Relaxed structures from a DFT study of atomic H adsorbed on Ru(0001) precovered with 3.9 CO per nm²

They can include metastable forms and reference structures, such as a clean host or a free molecule. Learned potentials proposed many of the starting structures, and made any amorphous part.

A slab (C4HO4Ru64), relaxed in rev-vdW-DF2 with the first 32 atoms held:
73
Lattice="10.8425 0 0 -5.4212 9.3898 0 0 0 22.5" pbc="T T F"
Ru 0 1.565 6
Ru 2.711 1.565 6
Ru 5.421 1.565 6
Ru 8.132 1.565 6
Ru -1.355 3.912 6
Ru 1.355 3.912 6
Ru 4.066 3.912 6
Ru 6.777 3.912 6
Ru -2.711 6.26 6
Ru 0 6.26 6
Ru 2.711 6.26 6
Ru 5.421 6.26 6
Ru -4.066 8.607 6
Ru -1.355 8.607 6
Ru 1.355 8.607 6
Ru 4.066 8.607 6
Ru 1.355 0.783 8.138
Ru 4.066 0.783 8.138
Ru 6.777 0.783 8.138
Ru 9.487 0.783 8.138
Ru 0 3.13 8.138
Ru 2.711 3.13 8.138
Ru 5.421 3.13 8.138
Ru 8.132 3.13 8.138
Ru -1.355 5.477 8.138
Ru 1.355 5.477 8.138
Ru 4.066 5.477 8.138
Ru 6.777 5.477 8.138
Ru -2.711 7.825 8.138
Ru 0 7.825 8.138
Ru 2.711 7.825 8.138
Ru 5.421 7.825 8.138
Ru 2.731 1.572 10.246
Ru 6.792 3.921 10.24
Ru 0.022 6.263 10.245
Ru 4.087 8.606 10.242
Ru 0.003 1.563 10.273
Ru 5.426 1.556 10.266
Ru 8.136 1.558 10.284
Ru -1.35 3.906 10.273
Ru 1.36 3.907 10.271
Ru 4.067 3.912 10.27
Ru -2.71 6.257 10.267
Ru 2.717 6.251 10.269
Ru 5.423 6.251 10.279
Ru -4.061 8.598 10.265
Ru -1.356 8.598 10.275
Ru 1.357 8.606 10.267
Ru 4.083 0.757 12.32
Ru 6.763 0.772 12.322
Ru 9.487 0.781 12.342
Ru 0.015 3.136 12.339
Ru 2.702 3.15 12.324
Ru 8.133 3.119 12.343
Ru 1.368 5.45 12.324
Ru 4.069 5.475 12.322
Ru 6.775 5.495 12.324
Ru -2.714 7.82 12.317
Ru -0.005 7.847 12.32
Ru 5.437 7.805 12.322
Ru 1.381 0.781 12.446
Ru 5.433 3.128 12.442
Ru -1.343 5.497 12.448
Ru 2.719 7.83 12.442
H 9.469 2.333 13.417
C 1.393 0.752 14.338
C 5.412 3.129 14.334
C -1.376 5.537 14.34
C 2.703 7.818 14.334
O 1.392 0.734 15.495
O 5.397 3.124 15.491
O -1.4 5.554 15.496
O 2.688 7.812 15.491

A slab (C4HO4Ru64), relaxed in rev-vdW-DF2 with the first 32 atoms held:
73
Lattice="10.8425 0 0 -5.4212 9.3898 0 0 0 22.5" pbc="T T F"
Ru 0 1.565 6
Ru 2.711 1.565 6
Ru 5.421 1.565 6
Ru 8.132 1.565 6
Ru -1.355 3.912 6
Ru 1.355 3.912 6
Ru 4.066 3.912 6
Ru 6.777 3.912 6
Ru -2.711 6.26 6
Ru 0 6.26 6
Ru 2.711 6.26 6
Ru 5.421 6.26 6
Ru -4.066 8.607 6
Ru -1.355 8.607 6
Ru 1.355 8.607 6
Ru 4.066 8.607 6
Ru 1.355 0.783 8.138
Ru 4.066 0.783 8.138
Ru 6.777 0.783 8.138
Ru 9.487 0.783 8.138
Ru 0 3.13 8.138
Ru 2.711 3.13 8.138
Ru 5.421 3.13 8.138
Ru 8.132 3.13 8.138
Ru -1.355 5.477 8.138
Ru 1.355 5.477 8.138
Ru 4.066 5.477 8.138
Ru 6.777 5.477 8.138
Ru -2.711 7.825 8.138
Ru 0 7.825 8.138
Ru 2.711 7.825 8.138
Ru 5.421 7.825 8.138
Ru 2.732 1.569 10.247
Ru 6.797 3.915 10.245
Ru 0.021 6.265 10.247
Ru 4.085 8.614 10.245
Ru 0.002 1.565 10.266
Ru 5.427 1.555 10.268
Ru 8.133 1.557 10.274
Ru -1.348 3.904 10.264
Ru 1.357 3.904 10.276
Ru 4.066 3.91 10.266
Ru -2.709 6.258 10.262
Ru 2.714 6.251 10.263
Ru 5.424 6.252 10.281
Ru -4.061 8.601 10.262
Ru -1.355 8.598 10.279
Ru 1.356 8.607 10.269
Ru 4.081 0.754 12.324
Ru 6.778 0.782 12.32
Ru 9.486 0.798 12.32
Ru -0.004 3.127 12.319
Ru 8.146 3.112 12.319
Ru 2.705 3.153 12.323
Ru 1.375 5.45 12.322
Ru 4.047 5.466 12.347
Ru 6.787 5.477 12.345
Ru -2.701 7.828 12.318
Ru -0.008 7.846 12.325
Ru 5.427 7.825 12.345
Ru 1.366 0.788 12.445
Ru 5.431 3.119 12.44
Ru -1.345 5.483 12.443
Ru 2.71 7.832 12.441
H 5.432 6.257 13.407
C 1.334 0.789 14.336
C 5.398 3.067 14.331
C -1.374 5.486 14.334
C 2.639 7.85 14.331
O 1.309 0.786 15.493
O 5.372 3.04 15.488
O -1.399 5.486 15.491
O 2.597 7.855 15.488

A slab (C4HO4Ru64), relaxed in rev-vdW-DF2 with the first 32 atoms held:
73
Lattice="10.8425 0 0 -5.4212 9.3898 0 0 0 22.5" pbc="T T F"
Ru 0 1.565 6
Ru 2.711 1.565 6
Ru 5.421 1.565 6
Ru 8.132 1.565 6
Ru -1.355 3.912 6
Ru 1.355 3.912 6
Ru 4.066 3.912 6
Ru 6.777 3.912 6
Ru -2.711 6.26 6
Ru 0 6.26 6
Ru 2.711 6.26 6
Ru 5.421 6.26 6
Ru -4.066 8.607 6
Ru -1.355 8.607 6
Ru 1.355 8.607 6
Ru 4.066 8.607 6
Ru 1.355 0.783 8.138
Ru 4.066 0.783 8.138
Ru 6.777 0.783 8.138
Ru 9.487 0.783 8.138
Ru 0 3.13 8.138
Ru 2.711 3.13 8.138
Ru 5.421 3.13 8.138
Ru 8.132 3.13 8.138
Ru -1.355 5.477 8.138
Ru 1.355 5.477 8.138
Ru 4.066 5.477 8.138
Ru 6.777 5.477 8.138
Ru -2.711 7.825 8.138
Ru 0 7.825 8.138
Ru 2.711 7.825 8.138
Ru 5.421 7.825 8.138
Ru 5.444 1.562 10.244
Ru -0.004 1.561 10.259
Ru 2.723 1.566 10.284
Ru 8.136 1.56 10.26
Ru -1.334 3.918 10.254
Ru 1.362 3.903 10.264
Ru 4.064 3.918 10.259
Ru 6.786 3.918 10.254
Ru -2.712 6.248 10.274
Ru 5.432 6.244 10.262
Ru -0.001 6.263 10.258
Ru 2.734 6.265 10.254
Ru -4.054 8.609 10.258
Ru -1.349 8.609 10.297
Ru 1.362 8.595 10.283
Ru 4.07 8.615 10.267
Ru 1.361 0.81 12.349
Ru 4.084 0.775 12.344
Ru 6.781 0.754 12.324
Ru 9.49 0.782 12.319
Ru 0.028 3.104 12.319
Ru 2.691 3.129 12.319
Ru -1.356 5.504 12.323
Ru 4.068 5.481 12.318
Ru 6.793 5.493 12.328
Ru -2.693 7.806 12.343
Ru 0.006 7.836 12.327
Ru 2.71 7.848 12.322
Ru 5.4 3.139 12.434
Ru 8.169 3.143 12.441
Ru 1.363 5.482 12.45
Ru 5.415 7.817 12.447
H 2.737 0.016 13.412
C 5.165 3.182 14.312
C 8.366 3.153 14.323
C 1.361 5.466 14.34
C 5.354 7.806 14.338
O 5.029 3.21 15.461
O 8.475 3.158 15.476
O 1.358 5.451 15.498
O 5.318 7.799 15.495

A slab (C4HO4Ru64), relaxed in rev-vdW-DF2 with the first 32 atoms held:
73
Lattice="10.8425 0 0 -5.4212 9.3898 0 0 0 22.5" pbc="T T F"
Ru 0 1.565 6
Ru 2.711 1.565 6
Ru 5.421 1.565 6
Ru 8.132 1.565 6
Ru -1.355 3.912 6
Ru 1.355 3.912 6
Ru 4.066 3.912 6
Ru 6.777 3.912 6
Ru -2.711 6.26 6
Ru 0 6.26 6
Ru 2.711 6.26 6
Ru 5.421 6.26 6
Ru -4.066 8.607 6
Ru -1.355 8.607 6
Ru 1.355 8.607 6
Ru 4.066 8.607 6
Ru 1.355 0.783 8.138
Ru 4.066 0.783 8.138
Ru 6.777 0.783 8.138
Ru 9.487 0.783 8.138
Ru 0 3.13 8.138
Ru 2.711 3.13 8.138
Ru 5.421 3.13 8.138
Ru 8.132 3.13 8.138
Ru -1.355 5.477 8.138
Ru 1.355 5.477 8.138
Ru 4.066 5.477 8.138
Ru 6.777 5.477 8.138
Ru -2.711 7.825 8.138
Ru 0 7.825 8.138
Ru 2.711 7.825 8.138
Ru 5.421 7.825 8.138
Ru 0.007 1.548 10.25
Ru -1.347 3.91 10.246
Ru 1.361 3.909 10.244
Ru 0.007 6.254 10.245
Ru 2.712 1.572 10.276
Ru 5.428 1.562 10.269
Ru 8.146 1.572 10.275
Ru 4.061 3.909 10.276
Ru 6.795 3.91 10.277
Ru 5.428 6.245 10.267
Ru -2.714 6.262 10.251
Ru 2.729 6.263 10.25
Ru -4.05 8.609 10.267
Ru -1.344 8.593 10.277
Ru 1.357 8.592 10.275
Ru 4.064 8.609 10.267
Ru 1.395 0.775 12.32
Ru 9.457 0.772 12.32
Ru 2.729 3.12 12.323
Ru 8.125 3.12 12.326
Ru 4.095 5.447 12.321
Ru 6.759 5.454 12.32
Ru 0.006 7.837 12.325
Ru -2.7 7.853 12.32
Ru 2.706 7.86 12.32
Ru 4.048 0.773 12.355
Ru 6.802 0.768 12.352
Ru 0.003 3.081 12.436
Ru 5.421 3.152 12.355
Ru -1.389 5.498 12.433
Ru 1.402 5.503 12.436
Ru 5.425 7.824 12.444
H 5.436 1.558 13.395
C 0.02 2.824 14.311
C -1.615 5.65 14.307
C 1.663 5.656 14.305
C 5.422 7.83 14.335
O 0.031 2.687 15.46
O -1.734 5.734 15.455
O 1.806 5.743 15.451
O 5.419 7.834 15.493
